Relaxed structures: Fm-3m KCl(110) on R-3m RbLaSe2(10-14)

3 cells of KCl(110) on 2 of RbLaSe2(10-14), with [1-10] along [1-210]; the film is strained by +0.7% and +0.5% in the plane and −0.4% along its normal. The learned potential PET-MAD placed the film on the substrate, for up to three pairs of terminations. DFT then relaxed up to 6 Å on each side of the interface, with the rest of the substrate held and the rest of the film rigid, and the same atoms of each slab alone.

The interface (27 Cl, 27 K, 12 La, 12 Rb and 24 Se atoms), relaxed in r2SCAN+rVV10:
102
Lattice="4.4428 0 0 0 18.8159 0 0 0 50.4" pbc="T T F"
Se 0 1.649 6.834
Se 0 11.057 6.834
Rb 2.224 8.343 6.913
Rb 2.224 17.751 6.913
La 2.22 3.541 7.214
Se 4.439 5.635 7.221
La 2.22 12.949 7.214
Se 4.439 15.043 7.221
Se 2.219 3.689 10.118
Se 2.219 13.097 10.118
Rb 4.442 1.017 10.219
La 4.44 5.773 10.21
Rb 4.442 10.425 10.219
La 4.44 15.181 10.21
Se 2.215 7.802 10.407
Se 2.215 17.21 10.407
Se 0 5.765 13.249
Se 0 15.173 13.249
Rb 2.221 3.114 13.444
La 2.221 7.818 13.444
Rb 2.221 12.522 13.444
La 2.221 17.226 13.444
Se 0 0.463 13.639
Se 0 9.87 13.639
Se 2.221 7.863 16.475
Se 2.221 17.271 16.475
La 0 0.508 16.669
Rb 0 5.212 16.669
La 0 9.916 16.669
Rb 0 14.62 16.669
Se 2.221 2.561 16.864
Se 2.221 11.969 16.864
Se 0 0.521 19.615
La 2.221 2.591 19.813
Se 4.442 9.959 19.774
Rb 2.221 16.712 19.849
Rb 2.221 7.254 20.019
La 2.22 11.997 19.993
Se 0 4.631 20.092
Se 4.442 14.06 20.145
Se 2.221 2.422 22.735
Rb 4.439 0.034 22.802
La 4.442 4.378 23.087
Se 2.221 12.209 23.141
La 4.441 14.357 23.13
Rb 4.432 9.142 23.221
Se 2.22 16.355 23.34
Se 2.222 6.348 23.568
Cl 0.008 3.005 25.798
K 0.04 17.753 25.959
K 0.059 11.819 26.122
Cl 0.011 14.755 26.104
K 0.026 6.044 26.287
Cl 0.02 8.959 26.377
K 2.236 2.633 27.975
Cl 2.256 18.188 28.058
K 2.24 15.008 28.232
Cl 2.263 11.959 28.304
Cl 2.246 5.727 28.382
K 2.244 8.852 28.392
Cl 0.022 2.521 30.331
Cl 0.024 15.123 30.42
K 0.028 18.252 30.373
K 0.025 5.663 30.484
Cl 0.024 8.823 30.539
K 0.032 11.952 30.456
K 2.247 2.548 32.627
Cl 2.247 5.684 32.627
K 2.247 8.82 32.627
Cl 2.247 11.956 32.627
K 2.247 15.092 32.627
Cl 2.247 18.228 32.627
Cl 0.026 2.548 34.825
K 0.026 5.684 34.825
Cl 0.026 8.82 34.825
K 0.026 11.956 34.825
Cl 0.026 15.092 34.825
K 0.026 18.228 34.825
K 2.247 2.548 37.023
Cl 2.247 5.684 37.023
K 2.247 8.82 37.023
Cl 2.247 11.956 37.023
K 2.247 15.092 37.023
Cl 2.247 18.228 37.023
Cl 0.026 2.548 39.221
K 0.026 5.684 39.221
Cl 0.026 8.82 39.221
K 0.026 11.956 39.221
Cl 0.026 15.092 39.221
K 0.026 18.228 39.221
Cl 2.246 5.686 41.447
Cl 2.246 11.958 41.447
Cl 2.246 18.23 41.447
K 2.252 2.55 41.455
K 2.252 8.822 41.455
K 2.252 15.094 41.455
K 0.022 5.682 43.515
K 0.022 11.954 43.515
K 0.022 18.226 43.515
Cl 0.033 2.545 43.568
Cl 0.033 8.817 43.568
Cl 0.033 15.089 43.568

The strained slab of Fm-3m KCl(110) alone (27 Cl and 27 K atoms), relaxed in r2SCAN+rVV10:
54
Lattice="4.4428 0 0 0 18.8159 0 0 0 30.72" pbc="T T F"
Cl 0.028 2.542 6.619
Cl 0.028 8.814 6.619
Cl 0.028 15.086 6.619
K 0.021 5.679 6.682
K 0.021 11.951 6.682
K 0.021 18.223 6.682
K 2.247 2.546 8.732
K 2.247 8.818 8.732
K 2.247 15.09 8.732
Cl 2.243 5.682 8.757
Cl 2.243 11.954 8.757
Cl 2.243 18.226 8.757
Cl 0.024 2.547 10.967
K 0.023 5.682 10.979
Cl 0.024 8.819 10.967
K 0.023 11.954 10.979
Cl 0.024 15.091 10.967
K 0.023 18.226 10.979
K 2.245 2.548 13.16
Cl 2.245 5.684 13.16
K 2.245 8.82 13.16
Cl 2.245 11.956 13.16
K 2.245 15.091 13.16
Cl 2.245 18.227 13.16
Cl 0.023 2.548 15.358
K 0.023 5.684 15.358
Cl 0.023 8.82 15.358
K 0.023 11.956 15.358
Cl 0.023 15.091 15.358
K 0.023 18.227 15.358
K 2.245 2.548 17.556
Cl 2.245 5.684 17.556
K 2.245 8.82 17.556
Cl 2.245 11.956 17.556
K 2.245 15.091 17.556
Cl 2.245 18.227 17.556
Cl 0.023 2.548 19.754
K 0.023 5.684 19.754
Cl 0.023 8.82 19.754
K 0.023 11.956 19.754
Cl 0.023 15.091 19.754
K 0.023 18.227 19.754
K 2.249 2.55 21.988
Cl 2.244 5.685 21.98
K 2.249 8.822 21.988
Cl 2.244 11.957 21.98
K 2.249 15.094 21.988
Cl 2.244 18.229 21.98
K 0.02 5.681 24.048
K 0.02 11.953 24.048
K 0.02 18.225 24.048
Cl 0.031 2.545 24.101
Cl 0.031 8.816 24.101
Cl 0.031 15.088 24.101
